Relaxed structures: amorphous Sn63Al32Zn5 oxide

A learned potential made each cell by melting and quenching, and DFT then relaxed it at 0 K.

A cell of the glass, with its volume free (Al12O66Sn23Zn2), relaxed in r2SCAN+rVV10:
103
Lattice="10.8615 0 0 0 10.8615 0 0 0 10.8615" pbc="T T T"
O 2.722 4.274 0.212
Sn 3.588 10.851 0.167
Al 6.404 3.334 0.304
O 5.569 5.007 0.271
O 8.164 3.96 0.402
O 0.248 10.487 0.425
O 2.845 9.078 0.55
O 9.102 8.757 0.747
Sn 7.122 9.191 0.746
O 0.381 5.437 0.943
Sn 10.309 7.215 1.048
O 7.235 1.922 1.272
O 4.936 2.825 1.262
Sn 0.956 3.578 1.362
O 10.229 2.042 1.503
O 6.251 7.611 1.521
Sn 4.043 4.678 1.605
Al 8.673 2.822 1.657
Al 10.573 0.336 1.927
Al 2.627 8.142 2.038
O 3.89 0.41 2.245
O 3.706 6.729 2.195
O 0.892 7.98 2.332
Sn 5.697 1.327 2.391
O 6.73 10.415 2.465
O 2.529 3.946 2.721
O 9.67 6.784 2.964
O 5.403 4.906 3.095
O 0.947 0.431 3.197
Sn 5.537 6.962 3.22
O 8.412 3.405 3.279
O 0.163 3.677 3.339
O 9.46 10.639 3.28
O 3.058 9.079 3.551
Al 7.835 10.169 3.861
Sn 2.755 0.215 4.013
Al 0.272 7.377 3.968
O 7.506 8.486 3.998
O 5.959 2.152 4.122
Al 8.451 7.084 4.193
Sn 6.756 3.97 4.395
O 1.73 6.43 4.398
Sn 1.65 4.431 4.494
O 7.021 6.092 4.46
O 3.167 2.043 4.63
Al 9.729 3.376 4.608
Al 10.661 0.211 4.702
O 4.695 7.317 4.984
O 0.909 8.625 5.194
O 9.809 1.701 5.258
O 7.279 0.096 5.373
O 9.792 7.12 5.357
Sn 2.878 8.03 5.354
O 8.467 4.33 5.514
O 1.385 0.233 5.627
O 0.05 4.299 5.739
O 3.023 4.522 5.882
O 3.745 10.083 5.998
O 9.723 10.084 5.964
O 5.647 3.922 6.098
Sn 3.848 2.78 6.338
Zn 6.16 6.738 6.294
Sn 5.766 10.46 6.609
Sn 9.544 5.431 6.804
Sn 8.749 0.858 6.887
Sn 10.562 8.481 6.896
O 6.312 8.63 7.022
O 5.086 1.397 7.119
O 7.985 6.696 7.275
O 2.705 7.638 7.31
Sn 2.245 0.006 7.416
O 7.951 2.566 7.358
Zn 3.261 5.7 7.498
O 2.314 1.961 7.643
O 5.091 6.141 7.741
O 0.036 6.671 7.684
Sn 6.25 3.28 7.941
O 7.114 10.856 8.116
Al 7.593 8.174 8.18
O 0.966 9.5 8.237
O 4.233 3.577 8.324
O 10.016 0.761 8.431
O 9.195 8.87 8.436
O 1.879 4.847 8.492
O 9.691 4.467 8.568
O 6.959 4.848 9.04
O 3.385 10.12 8.981
Sn 2.47 8.277 9.333
Sn 2.472 3.128 9.396
Sn 0.364 5.507 9.581
Sn 5.546 6.347 9.641
Al 6.742 0.608 9.726
O 6.296 2.287 9.716
Al 8.515 4.864 9.821
O 6.782 7.98 9.767
Sn 9.888 10.216 9.803
O 3.715 6.936 10.024
O 0.554 3.365 10.229
O 0.86 7.451 10.21
O 9.348 6.309 10.325
O 2.556 1.545 10.628
O 8.08 10.733 10.576
O 5.571 10.596 10.793

A cell of the glass, with its volume free (Al12O66Sn23Zn2), relaxed in r2SCAN+rVV10:
103
Lattice="10.6316 0 0 0 10.6316 0 0 0 10.6316" pbc="T T T"
O 0.638 5.753 0.254
O 3.029 0.846 0.402
Sn 7.044 8.443 0.491
O 0.511 0.033 0.636
O 5.126 2.736 0.862
O 2.68 3.359 0.999
O 3.426 5.882 1.013
O 5.424 9.778 1.126
Sn 8.003 5.436 1.152
Sn 0.815 4.073 1.294
Zn 3.464 9.212 1.382
O 6.551 6.799 1.649
Sn 8.28 2.399 1.823
O 9.512 4.085 1.833
Sn 9.761 9.811 1.781
Al 2.451 1.695 1.958
O 6.99 3.922 2.07
O 6.65 1.181 2.226
O 0.296 8.082 2.285
O 7.867 9.109 2.32
O 9.443 1.066 2.594
O 0.993 2.514 2.637
O 2.376 10.566 2.702
O 8.707 6.393 2.837
Sn 5.427 2.785 2.895
O 3.137 8.004 2.949
O 1.348 5.317 3.043
Sn 3.296 5.959 3
Al 6.425 10.108 3.002
O 3.608 2.03 3.241
O 4.703 4.589 3.59
Al 7.329 7.263 3.594
O 5.951 8.331 3.62
Sn 10.43 6.444 3.731
Sn 1.372 9.115 3.736
O 10.148 9.86 3.904
O 4.819 10.477 3.901
Sn 10.42 2.045 4.211
Al 3.148 0.627 4.336
O 8.63 2.996 4.312
O 6.023 2.238 4.714
O 7.263 10.539 4.656
Sn 4.36 8.478 4.761
O 1.394 0.923 4.888
O 3.863 6.531 4.938
O 0.922 7.549 4.933
O 6.95 6.025 4.97
O 8.48 7.866 5.027
O 2.741 9.543 5.158
Al 5.642 0.504 5.387
O 9.755 5.431 5.411
Sn 5.292 5.119 5.591
Sn 8.9 9.757 5.569
O 3.929 1.126 5.887
O 9.419 1.08 5.906
O 0.502 3.003 5.915
Sn 7.668 2.386 6.018
Al 8.39 6.428 6.191
O 5.412 9.341 6.226
O 3.621 4.291 6.533
Al 0.289 4.605 6.535
O 0.102 9.607 6.557
Sn 0.848 0.925 6.845
O 6.21 3.723 6.758
O 1.531 5.819 6.783
O 6.244 1.077 6.98
Sn 0.876 7.793 7.046
Sn 4.064 2.491 7.256
O 4.943 6.339 7.283
O 9.601 7.182 7.37
Al 3.176 5.945 7.453
O 2.875 7.885 7.551
O 8.105 9.844 7.621
O 7.56 5.933 7.731
O 2.181 2.02 7.991
O 8.246 2.582 8.044
Sn 6.076 9.842 7.995
O 10.261 4.469 8.161
O 10.319 1.299 8.549
O 1.637 10.201 8.517
Zn 7.045 4.036 8.601
Al 6.116 6.48 8.561
Al 2.956 9.106 8.858
O 4.315 10.267 8.908
O 4.633 2.644 9.137
O 0.828 7.357 9.092
Sn 8.583 0.494 9.184
O 3.011 5.468 9.193
Sn 9.787 6.209 9.202
O 6.213 8.13 9.229
Al 9.616 3.146 9.26
O 6.632 0.393 9.579
Sn 1.354 1.097 9.82
O 5.859 5.171 9.771
O 8.625 4.578 9.99
O 0.498 2.906 10.275
Al 2.099 6.656 10.289
O 2.913 8.269 10.412
Sn 4.98 0.953 10.497
O 8.639 2.037 10.501
Sn 4.133 4.277 10.464
O 8.546 7.047 10.591
O 8.658 9.691 10.608

A cell of the glass, with its volume free (Al12O65Sn23Zn), relaxed in r2SCAN+rVV10:
101
Lattice="10.6153 0 0 0 10.6153 0 0 0 10.6153" pbc="T T T"
Sn 4.726 9.082 0.005
Sn 8.645 2.026 0.133
O 6.608 8.355 0.084
O 6.734 2.806 0.357
O 0.765 8.159 0.491
O 2.882 9.451 0.646
Al 5.365 1.71 0.683
Al 0.417 4.061 0.734
Sn 9.695 9.557 0.781
O 3.662 1.643 0.924
O 9.255 3.736 0.946
O 2.194 4.258 0.891
Sn 3.695 5.581 0.983
O 6.949 5.962 1.087
O 0.841 2.46 1.948
Sn 8.577 5.25 2.016
O 5.329 9.308 1.998
O 8.85 1.264 2.075
O 0.003 5.318 2.096
Sn 2.826 2.814 2.209
Sn 6.796 7.847 2.15
Sn 1.872 8.568 2.19
O 0.49 10.131 2.21
O 2.625 6.663 2.316
O 5.84 1.462 2.38
O 8.497 9.025 2.375
O 4.378 4.339 2.544
Sn 10.557 1.215 3.239
O 7.687 3.902 3.18
O 8.188 6.742 3.368
Sn 4.794 0.033 3.459
Sn 7.47 1.804 3.535
O 0.549 7.681 3.477
O 3.141 9.295 3.614
Sn 1.12 5.69 3.734
O 3.514 1.594 3.839
O 2.199 3.898 3.936
O 5.573 7.457 3.87
O 6.727 0.039 4.22
Sn 9.411 8.45 4.189
Sn 4.211 4.698 4.518
O 9.207 2.284 4.564
O 9.765 10.377 4.575
O 0.977 1.512 4.92
O 10.093 5.351 4.881
O 2.886 6.234 4.903
Sn 3.856 8.001 5.046
Sn 8.135 4.314 5.078
O 6.036 5.161 5.053
O 6.546 2.659 5.175
Al 2.571 2.161 5.287
Al 6.593 6.843 5.343
O 7.67 8.363 5.32
O 4.835 9.808 5.539
Al 10.028 1.007 6.004
O 3.657 3.482 6.002
O 10.432 7.895 5.969
O 8.057 6.072 6.102
Sn 6.914 9.949 6.157
O 8.243 0.759 6.517
Al 9.783 6.342 6.544
O 5.184 7.298 6.471
O 2.589 8.791 6.463
O 2.853 1.217 6.752
O 8.299 3.652 6.939
Al 0.885 8.839 7.021
Sn 6.888 2.26 7.11
O 10.525 2.312 7.249
O 0.34 10.49 7.156
O 0.283 5.151 7.313
Sn 3.825 10.247 7.355
O 5.788 0.526 7.525
Al 3.845 3.763 7.775
O 3.551 5.538 7.991
O 5.568 3.431 8.113
Al 4.608 6.945 8.23
O 9.386 6.995 8.232
O 7.348 9.243 8.156
Sn 9.758 3.872 8.316
Sn 1.224 1.378 8.46
O 2.377 3.136 8.559
Zn 1.785 5.104 8.612
O 4.508 8.742 8.572
O 6.197 6.287 8.741
O 1.117 8.144 8.671
O 7.777 1.742 8.872
O 2.605 10.568 8.948
Al 7.04 0.101 9.161
Sn 7.698 7.517 9.153
O 8.305 4.737 9.395
Al 10.582 7.108 9.679
O 10.53 2.663 9.838
Sn 6.41 4.484 9.779
Al 1.638 9.385 9.93
O 0.41 5.394 9.976
O 0.313 10.567 10.052
O 5.572 0.306 10.187
O 4.59 4.299 10.402
O 4.077 7.091 10.367
O 8.253 0.018 10.519
O 9.108 7.736 10.573

A cell of the glass, with its volume free (Al10O63Sn23Zn2), relaxed in r2SCAN+rVV10:
98
Lattice="10.5899 0 0 0 10.5899 0 0 0 10.5899" pbc="T T T"
O 3.325 1.189 0.104
O 6.331 5.092 0.073
Sn 5.127 8.139 0.205
O 1.093 6.093 0.312
O 9.284 3.137 0.389
Al 10.364 4.78 0.475
Sn 5.211 1.347 0.641
Al 2.516 2.659 0.644
O 3.618 4.003 0.76
O 3.545 7.183 0.769
O 7.074 7.764 0.798
O 8.957 5.904 1.07
Sn 1.055 8.034 1.088
O 2.127 9.775 1.243
O 5.339 9.885 1.196
Sn 8.057 1.972 1.566
O 6.196 2.853 1.635
Al 5.679 4.525 1.627
Sn 2.699 5.589 1.589
O 9.813 8.486 1.71
O 9.956 1.058 1.866
O 1.977 2.036 2.253
O 0.586 4.557 2.295
Sn 7.865 6.914 2.499
O 7.583 0.185 2.617
O 4.574 1.224 2.698
O 4.369 5.166 2.743
O 1.63 6.932 2.723
Sn 2.732 0.205 2.922
Sn 0.177 2.679 2.885
O 6.92 5.144 2.865
Sn 9.455 9.958 2.991
O 5.983 7.585 3.114
Sn 5.941 9.552 3.113
O 8.769 2.998 3.178
O 3.874 9.206 3.56
O 0.962 10.047 3.595
Al 0.476 6.061 3.83
O 8.278 8.374 3.871
O 9.211 5.686 3.971
Al 7.983 4.216 4.267
O 6.338 3.389 4.393
Sn 5.251 5.169 4.516
Sn 5.072 1.857 4.706
O 0.026 7.615 4.742
O 0.513 2.521 4.81
O 3.183 0.875 4.887
O 1.616 5.31 4.909
O 5.801 10.488 4.89
O 9.444 10.562 4.914
O 3.984 3.621 5.324
O 7.033 5.787 5.51
Sn 8.789 7.127 5.515
Sn 0.593 9.422 5.503
Zn 1.972 3.583 5.582
Sn 3.96 9.635 5.565
O 8.686 3.491 5.827
O 4.43 6.451 5.761
O 2.327 8.6 5.966
Sn 9.688 1.68 6.058
Zn 2.458 6.591 6.133
O 0.775 0.545 6.568
O 5.593 1.843 6.66
O 7.563 8.068 6.802
O 9.772 6.026 6.883
O 4.986 8.626 6.956
O 8.259 0.75 7.119
O 10.185 8.719 7.143
Sn 5.905 6.76 7.19
O 3.611 0.167 7.444
O 2.42 2.755 7.379
Sn 4.352 3.091 7.476
Al 2.093 1.037 7.566
Sn 8.988 4.354 7.676
O 10.273 2.76 7.823
O 5.093 4.871 7.93
O 1.915 6.329 7.915
Sn 8.486 9.474 8.011
Al 4.939 9.839 8.213
O 7.394 5.533 8.288
Sn 0.278 7.123 8.499
O 7.63 3.077 8.626
O 6.587 10.283 8.614
Al 7.482 1.292 8.771
Al 6.259 4.154 9.149
O 6.014 7.465 9.118
O 1.427 0.717 9.188
O 9.078 7.944 9.279
O 9.102 0.466 9.415
O 5.158 2.681 9.362
O 9.798 5.301 9.359
O 3.993 9.393 9.617
Sn 10.42 1.922 9.667
O 1.206 8.634 9.758
Sn 7.87 6.507 10.014
Al 2.398 10.079 10.092
O 1.08 3.287 10.472
O 7.076 1.19 10.577

A cell of the glass, with its volume free (Al12O64Sn22Zn2), relaxed in r2SCAN+rVV10:
100
Lattice="10.5557 0 0 0 10.5557 0 0 0 10.5557" pbc="T T T"
O 9.038 5.284 0.091
Sn 7.233 6.329 0.337
Al 5.348 3.583 0.383
O 0.922 4.785 0.365
O 7.24 10.204 0.569
Sn 0.31 1.283 0.655
O 0.111 7.752 1.025
O 9.909 10.125 1.049
O 3.096 5.978 1.07
Sn 5.539 8.919 1.066
O 1.878 10.324 1.076
O 6.107 2.067 1.31
O 3.845 3.112 1.344
O 6.386 4.746 1.322
Sn 10.241 5.913 1.575
O 7.002 7.814 1.837
Sn 2.195 4.169 1.891
Al 0.761 9.224 1.978
O 9.118 1.923 2.08
O 1.161 2.289 2.191
Sn 7.486 0.801 2.352
O 8.474 6.036 2.49
Al 3.028 6.974 2.502
O 4.326 8.139 2.557
O 5.674 10.32 2.558
O 0.376 4.575 2.88
Sn 4.672 2.103 2.96
O 1.688 7.978 2.977
Al 10.12 2.979 3.117
Sn 7.17 4.62 3.266
O 2.793 5.51 3.434
O 8.386 9.903 3.379
O 3.471 0.609 3.595
O 0.877 10.288 3.585
Sn 7.95 7.837 3.655
O 5.297 3.958 3.759
O 6.553 1.8 3.921
O 2.894 2.973 3.944
O 8.72 3.675 4.071
O 9.851 7.688 4.148
Sn 4.638 9.471 4.057
Al 1.849 1.37 4.203
O 6.748 6.199 4.325
Zn 9.651 0.235 4.52
O 0.073 2.056 4.583
Sn 0.993 8.529 4.837
Sn 3.748 4.608 4.894
O 6.458 8.547 4.879
O 3.096 9.026 5.268
O 4.326 6.475 5.461
O 5.344 0.034 5.578
Al 6.662 1.78 5.722
O 0.449 4.613 5.817
Al 6.112 6.59 5.992
O 10.551 9.815 6.022
O 7.851 0.465 6.094
O 2.266 1.283 6.096
Sn 9.552 3.348 6.083
O 1.629 7.227 6.26
O 5.095 2.405 6.415
O 7.579 3.177 6.392
Al 6.573 9.508 6.547
O 7.892 6.208 6.563
O 2.999 4.226 6.713
Sn 4.046 0.709 6.941
Sn 3.538 7.811 6.887
O 5.759 4.961 6.958
O 5.539 8.006 7.104
O 10.18 1.745 7.226
Sn 1.361 5.514 7.315
O 8.082 8.826 7.266
Al 7.468 4.677 7.529
Sn 9.351 10.429 7.482
Sn 1.486 2.112 7.848
O 5.826 0.105 7.924
O 3.166 9.652 7.884
Sn 4.569 3.74 7.988
O 9.146 4.242 8.017
Sn 8.616 7.142 8.192
O 3.041 6.412 8.299
O 3.463 2.026 8.456
O 10.533 6.487 8.513
O 1.162 3.933 8.562
O 7.186 5.79 8.953
O 10.154 9.227 8.975
O 8.337 0.429 9.153
O 1.36 0.812 9.376
O 5.986 2.802 9.368
Al 10.139 4.208 9.597
Sn 6.413 0.868 9.653
Zn 0.78 7.799 9.709
O 4.446 4.719 9.764
Sn 2.795 10.025 9.872
Al 3.733 6.451 10.025
O 8.185 7.944 10.014
O 9.981 2.545 10.081
O 2.665 8.073 10.175
Al 8.858 9.583 10.267
O 5.315 7.296 10.436
O 4.691 10.379 10.443

A cell of the glass, with its volume free (Al12O66Sn23Zn2), relaxed in r2SCAN+rVV10:
103
Lattice="10.801 0 0 0 10.801 0 0 0 10.801" pbc="T T T"
O 7.972 10.344 0.33
O 6.773 4.809 0.42
O 6.167 7.666 0.487
Al 6.341 0.489 0.83
O 4.009 1.515 0.824
O 6.813 2.281 0.83
O 1.826 3.365 0.937
O 9.411 3.693 0.986
O 2.591 8.607 1.024
O 10.669 9.634 1.082
O 9.992 6.369 1.198
O 4.102 4.315 1.299
Sn 0.726 7.761 1.436
O 5.112 10.017 1.356
O 1.966 6.01 1.491
Sn 3.141 10.491 1.601
Sn 0.171 2.476 1.676
Al 3.176 2.648 1.968
Sn 6.047 3.763 2.006
Sn 9.054 10.385 2.071
Sn 6.206 8.42 2.265
O 1.972 1.243 2.39
O 7.099 0.361 2.521
O 9.578 1.442 2.648
Sn 9.351 5.128 2.651
O 4.525 7.294 2.715
O 8.282 8.668 2.689
Sn 3.369 5.624 2.839
O 4.869 2.355 2.965
O 0.022 3.856 3.239
O 7.531 4.519 3.185
O 0.714 7.952 3.371
O 2.643 3.703 3.527
O 2.909 9.663 3.56
O 5.027 4.784 3.676
O 6.978 7.072 3.904
O 5.609 9.384 3.953
O 10.275 10.288 3.976
O 9.663 6.497 4.267
Sn 6.314 0.496 4.359
O 2.605 6.585 4.415
Sn 4.064 8.143 4.495
Sn 1.185 9.607 4.56
Al 1.179 3.629 4.73
Sn 8.418 8.202 4.745
Sn 9.495 1.21 4.813
O 7.719 2.211 4.795
Sn 4.217 2.94 4.849
Al 0.761 6.699 4.767
O 8.013 10.378 4.918
Sn 6.38 5.521 4.984
O 4.676 1.057 5.246
O 0.442 2.082 5.261
O 0.641 5.095 5.527
O 4.992 6.76 5.787
O 2.564 3.02 5.948
O 0.925 8.091 5.87
O 5.582 3.833 5.989
O 1.758 10.7 6.13
O 7.865 5.059 6.177
O 3.957 9.05 6.229
O 6.907 8.748 6.341
O 9.366 8.788 6.442
Al 1.783 1.601 6.675
Sn 7.32 3.082 6.723
Zn 9.805 5.16 6.668
O 9.503 0.553 6.757
Al 8.07 10.13 6.802
O 6.917 1.014 6.955
O 9.299 3.261 7.187
Al 2.948 9.928 7.346
Sn 5.413 8.02 7.368
Al 0.04 8.416 7.507
O 3.207 0.855 7.791
O 10.433 6.668 7.847
Al 9.823 1.779 7.941
O 0.758 2.011 8.107
O 1.752 8.879 8.164
O 6.134 6.514 8.373
O 7.575 10.039 8.535
Al 7.021 0.983 8.714
O 6.686 2.926 8.701
O 4.264 9.098 8.679
O 10.215 9.58 8.921
O 8.71 1.607 9.326
O 8.567 5.068 9.414
O 2.946 3.116 9.457
Sn 3.839 1.283 9.629
Al 1.166 2.843 9.634
O 0.77 4.599 9.701
O 3.515 6.403 9.696
Al 8.648 9.393 9.735
Sn 10.209 6.173 9.765
Sn 2.785 8.257 9.801
O 5.721 0.658 9.86
O 8.67 7.638 9.974
Sn 7.04 6.442 10.071
Zn 0.531 10.544 10.158
Sn 7.983 3.322 10.297
O 0.889 7.439 10.258
O 2.542 10.597 10.316
O 0.293 1.644 10.631
Sn 2.645 4.932 10.629
